Relaxed structures from a DFT study of a Ga dangling bond (backed by three N) near the interface of HfO2 on GaN(0001)

They can include metastable forms and reference structures, such as a clean host or a free molecule. Learned potentials proposed many of the starting structures, and made any amorphous part.

A reaction's end (Ga75H5Hf36N75O73, net moment 1 μB), relaxed in r2SCAN:
264
Lattice="11.4785 0 0 -0.4415 11.47 0 0.3635 -0.1144 23.3649" pbc="T T T"
N 6.712 0.426 0.066
N 8.941 2.608 0.059
N 5.771 3.381 0.062
N 2.559 3.982 0.095
N 10.971 4.733 0.127
N 4.887 6.383 0.097
N 1.828 7.032 0.118
N 10.244 7.88 0.084
N 0.991 10.259 0.096
N 0.563 1.594 0.161
N 6.994 8.642 0.191
N 4.159 9.352 0.196
N 8.004 5.643 0.253
N 9.322 10.932 0.31
N 3.663 0.982 0.352
Ga 4.364 4.572 0.705
Ga 0.549 8.436 0.688
Ga 8.81 9.084 0.707
Ga 8.477 0.852 0.766
Ga 10.725 2.918 0.796
Ga 7.54 3.793 0.763
Ga 1.254 5.27 0.782
Ga 9.83 6.115 0.81
Ga 5.834 10.085 0.828
Ga 2.792 10.6 0.751
Ga 5.387 1.631 0.857
Ga 2.238 2.206 0.878
Ga 6.624 6.865 0.926
Ga 3.548 7.609 0.869
Ga -0.344 11.392 0.97
N 8.462 0.768 2.734
N 7.568 3.82 2.736
N 4.436 4.578 2.704
N 1.35 5.323 2.745
N 0.507 8.398 2.691
N 8.875 9.141 2.709
N 2.723 10.672 2.744
N 5.372 1.546 2.789
N 2.261 2.262 2.814
N 10.67 3.008 2.768
N 9.771 6.107 2.764
N 6.657 6.86 2.831
N 3.57 7.625 2.798
N 5.819 9.981 2.782
N -0.382 11.42 2.867
Ga 6.705 0.279 3.413
Ga 3.602 0.984 3.393
Ga 0.496 1.754 3.447
Ga 8.896 2.541 3.393
Ga 5.79 3.341 3.38
Ga 2.688 4.064 3.388
Ga 11.077 4.806 3.396
Ga 8.013 5.593 3.412
Ga 4.88 6.338 3.412
Ga 1.79 7.109 3.384
Ga 10.218 7.9 3.367
Ga 7.124 8.671 3.396
Ga 4.049 9.422 3.388
Ga 0.975 10.144 3.41
Ga 9.301 10.918 3.396
N 3.594 0.994 5.345
N 5.797 3.315 5.336
N 2.697 4.068 5.349
N 1.805 7.115 5.349
N 10.209 7.89 5.34
N 4.038 9.408 5.346
N 6.695 0.245 5.355
N 0.489 1.766 5.388
N 8.893 2.532 5.359
N 11.084 4.82 5.361
N 8.005 5.596 5.363
N 4.901 6.358 5.358
N 7.123 8.652 5.354
N 0.946 10.163 5.365
N 9.317 10.931 5.352
Ga 11.528 -0.029 5.982
Ga 8.454 0.744 6
Ga 5.364 1.517 5.958
Ga 2.268 2.273 5.971
Ga 10.651 3.046 6.022
Ga 7.567 3.808 5.984
Ga 4.466 4.577 5.978
Ga 1.368 5.335 5.997
Ga 9.772 6.108 5.995
Ga 6.67 6.872 5.99
Ga 3.573 7.632 5.986
Ga 0.487 8.386 6.003
Ga 8.884 9.154 6.008
Ga 5.799 9.927 5.984
Ga 2.715 10.679 5.984
N 11.528 -0.012 7.936
N 5.374 1.499 7.899
N 2.269 2.273 7.917
N 7.576 3.801 7.937
N 4.477 4.575 7.922
N 5.789 9.92 7.932
N 2.707 10.681 7.932
N 8.455 0.729 7.953
N 10.66 3.05 7.998
N 1.369 5.336 7.966
N 9.765 6.103 7.96
N 6.665 6.873 7.95
N 3.569 7.63 7.95
N 0.479 8.387 7.962
N 8.882 9.159 7.969
Ga 3.609 1.005 8.527
Ga 5.796 3.279 8.523
Ga 2.718 4.052 8.538
Ga 6.68 0.221 8.576
Ga 0.522 1.754 8.588
Ga 8.882 2.507 8.577
Ga 11.084 4.851 8.632
Ga 7.992 5.598 8.573
Ga 4.895 6.359 8.584
Ga 1.809 7.124 8.598
Ga 10.189 7.881 8.626
Ga 7.107 8.664 8.607
Ga 4.033 9.414 8.585
Ga 0.931 10.188 8.553
Ga 9.343 10.936 8.621
N 5.802 3.259 10.449
N 6.687 0.207 10.525
N 3.632 1.013 10.452
N 2.752 4.04 10.476
N 7.967 5.59 10.525
N 4.015 9.423 10.541
N 0.923 10.203 10.489
N 0.555 1.768 10.565
N 8.879 2.485 10.55
N 11.091 4.859 10.648
N 4.866 6.356 10.553
N 1.789 7.12 10.583
N 10.184 7.871 10.587
N 7.074 8.676 10.558
N 9.369 10.953 10.591
Ga 7.536 3.786 11.044
Ga 2.359 2.271 11.121
Ga 10.661 3.031 11.069
Ga 4.515 4.532 11.114
Ga 1.457 5.283 11.131
Ga 6.653 6.895 11.133
Ga 0.458 8.454 11.109
Ga 2.693 10.723 11.075
Ga 8.426 0.67 11.172
Ga 5.384 1.498 11.152
Ga 3.557 7.661 11.182
Ga 11.569 -0.018 11.251
Ga 9.686 6.123 11.297
Ga 8.848 9.16 11.305
Ga 5.754 9.948 11.267
O 10.583 2.808 12.923
O 7.501 3.675 12.913
O 4.808 4.234 12.939
O 2.061 5.272 12.941
O 2.491 11.039 12.858
O 5.357 1.294 12.956
O 2.499 2.394 13.016
O 6.407 6.908 12.978
O 0.643 8.641 12.979
O 0.318 0.089 13.124
O 8.3 0.608 13.102
O 9.226 6.237 13.073
O 3.39 7.873 13.069
O 5.616 9.935 13.127
H 9.423 9.05 13.59
Hf 8.803 2.478 13.901
Hf 1.536 7.058 13.879
Hf 0.688 1.942 13.979
Hf 6.452 5.114 14.081
Hf 3.909 0.842 14.157
Hf 5.138 8.052 14.172
Hf 3.353 4.358 14.334
H 9.732 9.121 14.278
Hf 1.224 10.207 14.334
O 4.708 6.042 14.608
Hf 6.87 11.099 14.648
O 11.432 6.005 14.673
O 8.934 4.122 15.049
Hf 9.425 6.199 15.013
O 6.829 9.019 14.957
O 1.865 0.819 15.153
O 1.479 3.426 15.188
O 3.076 10.462 15.161
O 10.452 1.854 15.364
O 3.972 2.551 15.448
O 2.417 5.927 15.418
O 5.552 0.41 15.543
O 7.743 1.717 15.519
O 1.452 8.29 15.469
O 7.429 6.351 15.577
O 6.034 4.11 15.77
O 11.319 10.167 15.801
O 8.54 10.741 15.883
O 4.297 8.393 16.102
Hf 0.694 4.961 16.317
O 9.687 7.935 16.288
Hf 10.708 0.191 16.674
Hf 6 2.242 16.696
Hf 7.818 8.842 16.657
O 9.986 5.263 16.848
Hf 4.182 10.404 16.849
Hf 9.363 3.151 16.904
Hf 2.512 2.229 17.036
Hf 2.983 7.144 16.989
O 6.231 10.189 17.112
Hf -0.005 8.602 17.193
O 4.65 5.869 17.296
O 2.424 4.362 17.355
Hf 6.675 5.476 17.415
O 0.842 1.207 17.55
O 0.722 6.605 17.508
O 7.534 3.466 17.587
O 11.392 3.604 17.594
O 3.546 0.531 17.7
O 2.066 8.924 17.849
O 6.87 7.524 17.913
O 9.795 1.448 18.04
O 4.424 2.846 18.093
O 10.64 10.223 18.199
O 6.117 0.939 18.343
O 8.198 9.591 18.657
Hf 3.822 4.749 18.79
Hf 10.399 5.648 18.848
O 8.423 5.832 18.794
O 4.431 9.849 18.838
O 3.07 6.74 19.055
O 10.454 7.676 19.119
Hf 6.38 10.589 19.148
Hf 11.523 2.275 19.186
O 5.863 4.87 19.244
O 2.132 2.729 19.312
Hf 4.315 1.167 19.615
O 10.061 3.741 19.614
Hf 7.907 7.607 19.711
Hf 2.855 8.946 19.705
Hf 9.642 10.499 19.948
O 11.396 0.586 20.317
O 2.346 10.741 20.343
O 8.354 0.188 20.422
O 6.438 8.946 20.436
O 5.703 0.075 20.731
O 5.534 2.526 20.684
O 1.351 5.139 20.706
O 1.351 7.919 20.832
O 3.892 4.719 20.946
O 9.036 8.763 20.993
O 10.053 5.919 21.056
O 3.999 7.934 21.11
Hf 6.143 4.429 21.156
O 6.89 6.477 21.165
O 11.164 9.882 21.236
O 2.95 1.505 21.326
O 11.664 2.879 21.275
O 7.921 3.438 21.254
Hf 10.841 7.85 21.288
Hf 2.131 3.363 21.42
Hf 2.628 6.455 21.407
Hf 7.082 1.355 21.486
Hf 1.44 -0.04 21.61
Hf 9.976 3.944 21.652
Hf 5.776 8.041 22.05
H 8.266 5.768 22.627
H 3.981 0.972 22.699
H 9.79 10.819 22.664

A reaction's end (Ga75H5Hf36N75O73, net moment 1 μB), relaxed in r2SCAN under constraints:
264
Lattice="11.4785 0 0 -0.4415 11.47 0 0.3635 -0.1144 23.3649" pbc="T T T"
N 6.714 0.43 0.072
N 8.943 2.612 0.064
N 5.774 3.385 0.067
N 2.561 3.986 0.1
N 10.973 4.737 0.132
N 4.889 6.388 0.103
N 1.831 7.036 0.124
N 10.247 7.883 0.089
N 0.993 10.262 0.102
N 0.564 1.598 0.167
N 6.997 8.646 0.197
N 4.161 9.356 0.202
N 8.006 5.647 0.259
N 9.324 10.936 0.316
N 3.664 0.986 0.357
Ga 4.366 4.577 0.708
Ga 0.552 8.439 0.692
Ga 8.813 9.087 0.712
Ga 8.479 0.856 0.771
Ga 10.727 2.923 0.8
Ga 7.543 3.798 0.768
Ga 1.256 5.274 0.786
Ga 9.832 6.119 0.815
Ga 5.836 10.089 0.833
Ga 2.794 10.604 0.757
Ga 5.388 1.635 0.861
Ga 2.24 2.211 0.882
Ga 6.626 6.869 0.932
Ga 3.55 7.614 0.874
Ga -0.342 11.395 0.975
N 8.463 0.772 2.74
N 7.57 3.825 2.742
N 4.437 4.583 2.708
N 0.508 8.402 2.697
N 8.877 9.145 2.715
N 2.724 10.676 2.75
N 5.374 1.55 2.794
N 2.262 2.267 2.819
N 10.672 3.013 2.773
N 1.351 5.328 2.751
N 9.772 6.111 2.77
N 6.659 6.865 2.838
N 3.571 7.629 2.804
N 5.82 9.985 2.788
N -0.38 11.424 2.873
Ga 6.707 0.283 3.418
Ga 3.603 0.988 3.397
Ga 8.897 2.545 3.397
Ga 5.791 3.345 3.384
Ga 2.689 4.068 3.392
Ga 11.078 4.811 3.401
Ga 8.015 5.598 3.418
Ga 4.881 6.343 3.416
Ga 1.79 7.114 3.39
Ga 10.219 7.904 3.373
Ga 7.126 8.675 3.401
Ga 4.051 9.426 3.394
Ga 0.976 10.148 3.416
Ga 9.303 10.921 3.401
Ga 0.498 1.758 3.451
N 3.595 0.998 5.349
N 5.798 3.319 5.34
N 10.209 7.894 5.347
N 6.696 0.249 5.361
N 0.491 1.77 5.392
N 8.894 2.536 5.362
N 2.698 4.073 5.353
N 11.084 4.827 5.367
N 8.006 5.602 5.371
N 4.902 6.363 5.364
N 1.804 7.121 5.356
N 7.125 8.658 5.36
N 4.039 9.413 5.353
N 0.946 10.166 5.373
N 9.318 10.935 5.358
Ga 11.529 -0.024 5.988
Ga 8.456 0.748 6.004
Ga 5.365 1.521 5.96
Ga 2.269 2.277 5.974
Ga 10.653 3.051 6.024
Ga 7.568 3.813 5.985
Ga 4.467 4.581 5.982
Ga 1.369 5.34 6.001
Ga 9.773 6.115 6.004
Ga 6.67 6.879 5.996
Ga 3.573 7.637 5.991
Ga 0.485 8.389 6.013
Ga 8.885 9.158 6.015
Ga 5.8 9.93 5.99
Ga 2.715 10.683 5.988
N 11.528 -0.007 7.942
N 5.374 1.502 7.901
N 2.27 2.278 7.921
N 7.576 3.806 7.938
N 4.479 4.58 7.926
N 5.791 9.922 7.94
N 2.706 10.684 7.936
N 8.457 0.734 7.958
N 10.662 3.056 7.999
N 1.371 5.341 7.971
N 9.766 6.112 7.972
N 6.664 6.882 7.957
N 3.567 7.635 7.955
N 0.472 8.39 7.977
N 8.883 9.165 7.977
Ga 3.609 1.008 8.53
Ga 5.796 3.283 8.525
Ga 2.719 4.056 8.543
Ga 6.682 0.226 8.579
Ga 0.524 1.76 8.591
Ga 8.883 2.514 8.577
Ga 11.086 4.855 8.634
Ga 7.989 5.602 8.572
Ga 4.894 6.363 8.588
Ga 1.808 7.128 8.605
Ga 10.181 7.889 8.649
Ga 7.111 8.671 8.62
Ga 4.033 9.418 8.589
Ga 0.93 10.192 8.559
Ga 9.344 10.942 8.628
N 5.802 3.262 10.45
N 6.69 0.211 10.526
N 3.632 1.014 10.454
N 8.884 2.492 10.548
N 2.755 4.044 10.48
N 7.96 5.593 10.521
N 4.016 9.425 10.545
N 0.921 10.206 10.495
N 0.556 1.773 10.567
N 11.095 4.866 10.649
N 4.865 6.364 10.556
N 1.784 7.125 10.591
N 10.163 7.888 10.624
N 7.093 8.686 10.57
N 9.368 10.952 10.592
Ga 7.535 3.788 11.045
Ga 2.362 2.274 11.125
Ga 10.663 3.037 11.073
Ga 4.519 4.537 11.12
Ga 1.462 5.285 11.141
Ga 6.653 6.902 11.134
Ga 0.455 8.458 11.119
Ga 2.694 10.726 11.08
Ga 8.43 0.682 11.169
Ga 5.385 1.501 11.154
Ga 3.554 7.665 11.188
Ga 11.569 -0.01 11.255
Ga 9.68 6.113 11.292
Ga 8.847 9.183 11.315
Ga 5.756 9.951 11.267
O 10.591 2.814 12.926
O 7.499 3.664 12.91
O 4.822 4.244 12.942
O 2.079 5.275 12.946
H 8.725 9.368 12.856
O 2.494 11.035 12.863
O 5.357 1.293 12.956
O 2.504 2.392 13.016
O 6.411 6.916 12.977
O 0.632 8.645 12.989
O 0.32 0.094 13.127
O 8.296 0.626 13.092
O 9.182 6.127 13.066
O 3.385 7.876 13.075
O 5.625 9.938 13.125
Hf 8.809 2.483 13.906
Hf 1.537 7.056 13.886
H 9.868 7.993 13.893
Hf 0.696 1.948 13.982
Hf 6.486 5.121 14.082
Hf 3.914 0.838 14.161
Hf 5.137 8.05 14.178
Hf 3.379 4.366 14.345
Hf 1.224 10.21 14.342
O 4.728 6.047 14.614
Hf 6.88 11.095 14.629
O 11.44 5.977 14.662
Hf 9.442 6.22 15.027
O 6.813 9.018 14.97
O 8.913 4.12 15.059
O 1.87 0.818 15.154
O 1.495 3.423 15.195
O 3.077 10.46 15.166
O 10.457 1.86 15.366
O 2.427 5.932 15.419
O 5.561 0.401 15.54
O 7.747 1.713 15.52
O 3.983 2.547 15.452
O 1.449 8.289 15.475
O 7.442 6.359 15.584
O 6.037 4.114 15.764
O 11.317 10.167 15.803
O 8.545 10.731 15.864
O 4.294 8.393 16.111
Hf 0.702 4.957 16.318
O 9.687 7.941 16.325
Hf 10.705 0.192 16.67
Hf 6.006 2.24 16.691
Hf 7.817 8.847 16.66
O 9.995 5.269 16.843
Hf 9.363 3.156 16.905
Hf 4.19 10.404 16.852
Hf 2.516 2.228 17.037
Hf 2.982 7.145 16.999
O 6.236 10.189 17.127
Hf 0 8.61 17.201
O 4.651 5.869 17.299
O 2.43 4.365 17.358
Hf 6.676 5.48 17.415
O 0.843 1.211 17.547
O 0.728 6.606 17.505
O 7.533 3.469 17.587
O 11.393 3.608 17.596
O 3.55 0.532 17.701
O 6.868 7.525 17.919
O 2.069 8.926 17.857
O 9.795 1.448 18.039
O 4.427 2.847 18.097
O 10.643 10.231 18.203
O 6.119 0.941 18.344
O 8.203 9.592 18.662
Hf 3.827 4.748 18.794
Hf 10.407 5.652 18.849
O 8.432 5.838 18.791
O 4.432 9.857 18.846
O 3.073 6.741 19.063
O 10.474 7.679 19.127
Hf 11.525 2.276 19.185
O 5.869 4.874 19.247
Hf 6.385 10.592 19.155
O 2.132 2.733 19.314
Hf 4.322 1.168 19.615
O 10.066 3.745 19.616
Hf 7.908 7.609 19.713
Hf 2.86 8.95 19.712
Hf 9.646 10.501 19.951
O 11.4 0.589 20.32
O 2.347 10.744 20.349
O 8.359 0.192 20.427
O 6.442 8.949 20.442
O 5.708 0.08 20.736
O 5.539 2.528 20.686
O 1.353 5.143 20.712
O 1.357 7.923 20.842
O 3.896 4.72 20.95
O 9.041 8.762 20.994
O 10.055 5.921 21.058
O 4.004 7.937 21.116
Hf 6.147 4.431 21.159
O 6.893 6.48 21.169
O 11.166 9.886 21.243
O 2.954 1.509 21.329
O 11.666 2.881 21.278
O 7.926 3.442 21.258
Hf 10.846 7.853 21.291
Hf 2.132 3.365 21.422
Hf 2.633 6.457 21.412
Hf 7.087 1.359 21.491
Hf 1.442 -0.036 21.614
Hf 9.98 3.948 21.653
Hf 5.779 8.043 22.055
H 8.268 5.772 22.632
H 3.983 0.975 22.703
H 9.793 10.823 22.669

A reaction's end (Ga75H5Hf36N75O73, net moment 1 μB), relaxed in HSE06:
264
Lattice="11.4785 0 0 -0.4415 11.47 0 0.3635 -0.1144 23.3649" pbc="T T T"
N 6.713 0.42 0.077
N 8.943 2.598 0.075
N 5.771 3.376 0.072
N 2.561 3.974 0.106
N 10.969 4.72 0.144
N 4.883 6.384 0.115
N 1.83 7.022 0.141
N 10.244 7.869 0.091
N 0.988 10.25 0.11
N 0.565 1.587 0.18
N 6.993 8.633 0.202
N 4.159 9.343 0.211
N 8.002 5.634 0.264
N 9.324 10.923 0.324
N 3.66 0.976 0.357
Ga 4.365 4.567 0.713
Ga 0.547 8.426 0.697
Ga 8.813 9.074 0.717
Ga 8.478 0.842 0.779
Ga 10.726 2.907 0.812
Ga 7.541 3.785 0.77
Ga 1.253 5.257 0.794
Ga 9.828 6.106 0.818
Ga 5.834 10.076 0.837
Ga 2.79 10.594 0.759
Ga 5.384 1.624 0.862
Ga 2.24 2.199 0.89
Ga 6.625 6.857 0.938
Ga 3.547 7.605 0.888
Ga -0.342 11.384 0.981
N 8.462 0.759 2.744
N 7.568 3.811 2.743
N 4.436 4.571 2.711
N 0.506 8.389 2.7
N 8.875 9.131 2.717
N 5.372 1.538 2.793
N 2.262 2.254 2.825
N 10.67 2.999 2.78
N 1.35 5.313 2.755
N 9.77 6.097 2.771
N 6.657 6.852 2.84
N 3.57 7.617 2.812
N 5.819 9.973 2.789
N 2.723 10.664 2.751
N -0.381 11.412 2.877
Ga 6.705 0.271 3.417
Ga 3.602 0.975 3.398
Ga 8.895 2.532 3.399
Ga 5.789 3.332 3.384
Ga 2.689 4.056 3.394
Ga 11.077 4.797 3.402
Ga 8.013 5.583 3.417
Ga 4.88 6.33 3.418
Ga 1.789 7.1 3.39
Ga 10.218 7.891 3.372
Ga 7.124 8.662 3.401
Ga 4.05 9.415 3.394
Ga 0.976 10.135 3.414
Ga 9.302 10.909 3.401
Ga 0.497 1.745 3.453
N 3.595 0.985 5.349
N 5.798 3.306 5.339
N 10.209 7.88 5.343
N 6.694 0.236 5.358
N 0.491 1.758 5.393
N 8.892 2.524 5.363
N 2.698 4.06 5.354
N 11.084 4.811 5.365
N 8.005 5.586 5.367
N 4.902 6.348 5.363
N 1.806 7.106 5.353
N 7.123 8.643 5.357
N 4.038 9.4 5.351
N 0.948 10.154 5.368
N 9.317 10.922 5.356
Ga 8.454 0.735 5.999
Ga 5.365 1.508 5.959
Ga 2.269 2.264 5.971
Ga 10.652 3.037 6.022
Ga 7.567 3.8 5.985
Ga 4.467 4.567 5.98
Ga 1.369 5.326 5.997
Ga 9.772 6.099 5.995
Ga 6.671 6.863 5.99
Ga 3.574 7.623 5.986
Ga 0.488 8.377 6.002
Ga 8.884 9.145 6.007
Ga 5.799 9.918 5.984
Ga 2.716 10.67 5.985
Ga 11.088 11.432 5.981
N 11.53 -0.022 7.933
N 5.375 1.49 7.899
N 2.271 2.264 7.917
N 7.576 3.793 7.937
N 4.479 4.565 7.923
N 6.666 6.863 7.949
N 3.571 7.621 7.949
N 5.79 9.911 7.931
N 2.709 10.673 7.932
N 8.455 0.72 7.952
N 10.66 3.041 7.996
N 1.37 5.327 7.964
N 9.766 6.094 7.957
N 0.481 8.379 7.959
N 8.882 9.15 7.966
Ga 3.61 0.996 8.525
Ga 5.797 3.269 8.523
Ga 2.718 4.043 8.533
Ga 0.933 10.179 8.548
Ga 6.681 0.211 8.572
Ga 0.523 1.744 8.581
Ga 8.882 2.498 8.572
Ga 11.084 4.841 8.627
Ga 7.993 5.589 8.57
Ga 4.896 6.349 8.581
Ga 1.811 7.115 8.592
Ga 10.191 7.873 8.618
Ga 7.108 8.653 8.6
Ga 4.035 9.405 8.582
Ga 9.345 10.927 8.613
N 3.633 1.004 10.45
N 5.804 3.248 10.449
N 6.688 0.196 10.519
N 8.88 2.477 10.545
N 2.751 4.032 10.47
N 7.969 5.581 10.521
N 4.867 6.346 10.547
N 7.076 8.662 10.549
N 4.016 9.413 10.538
N 0.926 10.194 10.482
N 0.556 1.759 10.556
N 11.092 4.849 10.638
N 1.791 7.111 10.575
N 10.189 7.864 10.575
N 9.372 10.945 10.579
Ga 7.537 3.779 11.04
Ga 5.385 1.485 11.149
Ga 2.359 2.263 11.112
Ga 10.662 3.02 11.057
Ga 4.514 4.521 11.104
Ga 1.456 5.275 11.119
Ga 6.654 6.884 11.129
Ga 0.462 8.445 11.1
Ga 2.695 10.714 11.072
Ga 11.572 -0.026 11.239
Ga 8.429 0.66 11.158
Ga 3.557 7.65 11.175
Ga 9.69 6.117 11.285
Ga 8.851 9.151 11.285
Ga 5.758 9.935 11.255
O 10.585 2.783 12.908
O 7.504 3.675 12.911
O 4.789 4.221 12.932
O 2.046 5.267 12.933
O 2.493 11.027 12.855
O 5.357 1.268 12.952
O 2.49 2.389 13.008
O 6.402 6.888 12.973
O 0.653 8.629 12.969
O 0.324 0.079 13.112
O 8.304 0.599 13.085
O 9.256 6.241 13.062
O 3.395 7.856 13.062
O 5.632 9.915 13.117
H 9.42 9.04 13.6
Hf 8.805 2.467 13.887
Hf 1.537 7.049 13.879
Hf 0.686 1.929 13.971
Hf 6.425 5.095 14.075
Hf 3.907 0.826 14.156
Hf 5.139 8.037 14.168
Hf 3.331 4.342 14.32
H 9.736 9.127 14.282
Hf 1.221 10.201 14.325
O 4.698 6.029 14.602
Hf 6.865 11.09 14.618
O 11.435 6.001 14.681
O 8.981 4.099 15.035
Hf 9.426 6.19 15.001
O 6.817 9.014 14.969
O 1.865 0.808 15.14
O 1.472 3.415 15.183
O 3.07 10.46 15.161
O 10.451 1.835 15.353
O 3.965 2.532 15.441
O 2.413 5.913 15.41
O 5.555 0.385 15.543
O 7.73 1.706 15.488
O 1.443 8.287 15.462
O 7.429 6.296 15.552
O 6.021 4.089 15.768
O 11.318 10.162 15.796
O 8.526 10.744 15.883
O 4.283 8.38 16.093
Hf 0.694 4.953 16.315
O 9.679 7.927 16.28
Hf 10.712 0.183 16.674
Hf 6.011 2.224 16.689
Hf 7.823 8.866 16.664
O 9.981 5.264 16.845
Hf 9.376 3.146 16.886
Hf 4.176 10.383 16.852
Hf 2.522 2.217 17.031
Hf 2.98 7.122 16.991
O 6.216 10.161 17.139
Hf -0.004 8.585 17.176
O 2.431 4.345 17.343
O 4.65 5.859 17.304
Hf 6.674 5.46 17.403
O 0.842 1.215 17.543
O 0.742 6.599 17.486
O 7.543 3.453 17.562
O 11.377 3.616 17.608
O 3.544 0.52 17.704
O 2.073 8.9 17.849
O 6.894 7.501 17.889
O 9.804 1.45 18.027
O 4.422 2.825 18.093
O 10.624 10.204 18.185
O 6.116 0.924 18.343
O 8.187 9.574 18.669
Hf 3.823 4.73 18.791
O 8.413 5.812 18.809
Hf 10.377 5.627 18.851
O 4.412 9.856 18.85
O 3.064 6.714 19.061
O 10.49 7.649 19.116
Hf 11.524 2.266 19.187
O 5.865 4.844 19.234
Hf 6.37 10.571 19.163
O 2.123 2.751 19.322
Hf 4.336 1.148 19.607
O 10.072 3.729 19.637
Hf 7.881 7.59 19.712
Hf 2.851 8.915 19.711
Hf 9.643 10.477 19.945
O 11.403 0.562 20.299
O 8.358 0.167 20.427
O 6.425 8.918 20.436
O 2.329 10.692 20.364
O 5.716 0.065 20.734
O 5.549 2.504 20.686
O 1.356 5.121 20.778
O 3.902 4.7 20.945
O 1.359 7.894 20.855
O 9.038 8.727 20.972
Hf 6.152 4.405 21.143
O 10.059 5.9 21.06
O 3.999 7.917 21.121
O 6.874 6.459 21.174
O 11.146 9.866 21.248
O 2.949 1.475 21.312
O 11.667 2.847 21.284
O 7.929 3.414 21.269
Hf 10.843 7.828 21.285
Hf 2.133 3.34 21.426
Hf 2.639 6.435 21.437
Hf 7.095 1.341 21.492
Hf 1.436 -0.061 21.608
Hf 9.993 3.928 21.668
Hf 5.769 8.024 22.067
H 8.263 5.757 22.639
H 3.969 0.967 22.705
H 9.797 10.805 22.681
